Relaxed structures from a DFT study of Ruddlesden-Popper Sr3Ti2O7; (001) film at -1% biaxial strain

They can include metastable forms, forms that only their symmetry keeps from distorting, and reference structures, such as a clean host or a free molecule. Many lattices were held, and may come from another functional. Learned potentials proposed many of the starting structures, and made any amorphous part.

A crystal, started in the Ruddlesden–Popper n = 2 structure (Sr3Ti2O7), relaxed in PBEsol while clamped as a (001) film:
{"group": "I4/mmm", "cell": {"a": 3.847, "c": 20.359}, "sites": [["O", "2a", 0, 0, 0], ["O", "4e", 0, 0, 0.194], ["O", "8g", 0, 0.5, 0.0962], ["Sr", "2b", 0, 0, 0.5], ["Sr", "4e", 0, 0, 0.3152], ["Ti", "4e", 0, 0, 0.0977]]}

A crystal, started in the Ruddlesden–Popper n = 2 structure (Sr3Ti2O7), relaxed in r2SCAN+rVV10 while clamped as a (001) film:
{"group": "I4/mmm", "cell": {"a": 3.852, "c": 20.43}, "sites": [["O", "2a", 0, 0, 0], ["O", "4e", 0, 0, 0.1936], ["O", "8g", 0, 0.5, 0.0961], ["Sr", "2b", 0, 0, 0.5], ["Sr", "4e", 0, 0, 0.3151], ["Ti", "4e", 0, 0, 0.0974]]}

A crystal, started in the Ruddlesden–Popper n = 2 structure (Sr3Ti2O7), relaxed in LDA while clamped as a (001) film:
{"group": "I4/mmm", "cell": {"a": 3.811, "c": 20.164}, "sites": [["O", "2a", 0, 0, 0], ["O", "4e", 0, 0, 0.1942], ["O", "8g", 0, 0.5, 0.0961], ["Sr", "2b", 0, 0, 0.5], ["Sr", "4e", 0, 0, 0.3152], ["Ti", "4e", 0, 0, 0.0977]]}
